Computed properties of Pt3S5O (R3)

This crystal was modelled from NiO2 (C2/m; itself a constructed crystal) by replacing Ni by Pt, then replacing 83.3% of the O by S in an ordered pattern.

We optimised the atoms and lattice with plane-wave r2SCAN+D3(BJ) in our DFT code, keeping the symmetry. For comparison we relaxed it with the hybrid HSE06+D3(BJ) (our DFT code) and rVV10 (our DFT code).

Computing times, on virtual CPUs of a shared AMD EPYC server
Method | k-points | One run
r2SCAN+D3(BJ) (our DFT code) | 6×6×6 | 74 s on 1 CPU
r2SCAN+D3(BJ) (VASP) | 6×6×6 | not given
rVV10 (our DFT code) | 6×6×6 | 42 s on 1 CPU
TASK (VASP) | 6×6×6 | not given
HSE06+D3(BJ) (our DFT code) | 3×3×3 | 39 s on 1 CPU
One run is the wall time to compute the 9-atom cell from scratch, at fixed geometry with those k-points, plus any analysis of its bands, orbitals and charges, which differs between methods. Semilocal runs correct the energies, forces and stresses of HSE06+D3(BJ) (our DFT code) for a coarse k-mesh, and a single run's time leaves them out.

Spin-orbit coupling is left out of the properties listed below, though the crystal holds Pt. The formation energy's elemental references include the S8 molecule. HSE06+D3(BJ) (our DFT code): In tests on layered crystals, this functional made a layer's own lattice about 1% too small, and put the layers about 3% too close. The HSE06+D3(BJ) k-mesh is coarse, which can put its gap about 0.05 eV off.

The crystal is trigonal (R3). Its primitive cell in POSCAR format:
Pt3S5O
1.0
0.1079 -3.4714 -5.0085
-2.8977 1.7357 -5.0732
3.1135 1.7357 -4.9437
S O Pt
5 1 3
Direct
0.9094 0.5901 0.2628
0.2567 0.9294 0.576
0.5961 0.2427 0.9234
0.7511 0.0844 0.4178
0.0859 0.4193 0.7526
0.3963 0.7297 0.063
0.011 0.9925 0.001
0.3343 0.3443 0.3259
0.6592 0.6676 0.6777

Band gap (eV): r2SCAN+D3(BJ) gives 1.08, HSE06+D3(BJ) gives 1.54, rVV10 gives 0.72
Formation energy (eV/atom): r2SCAN+D3(BJ) gives −0.496, HSE06+D3(BJ) gives −0.469, rVV10 gives −0.468
Volume per atom (Å³): r2SCAN+D3(BJ) gives 17.43, HSE06+D3(BJ) gives 16.21, rVV10 gives 18.01
Bulk modulus (GPa): HSE06+D3(BJ) gives 67, rVV10 gives 55

In r2SCAN+D3(BJ) the gap is indirect; the valence edge is mainly S p and Pt d; the conduction edge is mainly Pt d and S p.

At 0 K, r2SCAN+D3(BJ) finds no imaginary vibration at the zone centre. Its r2SCAN+D3(BJ) energy of mixing from PtO2 and PtS2 in the P-3m1 structure is +34 meV/atom.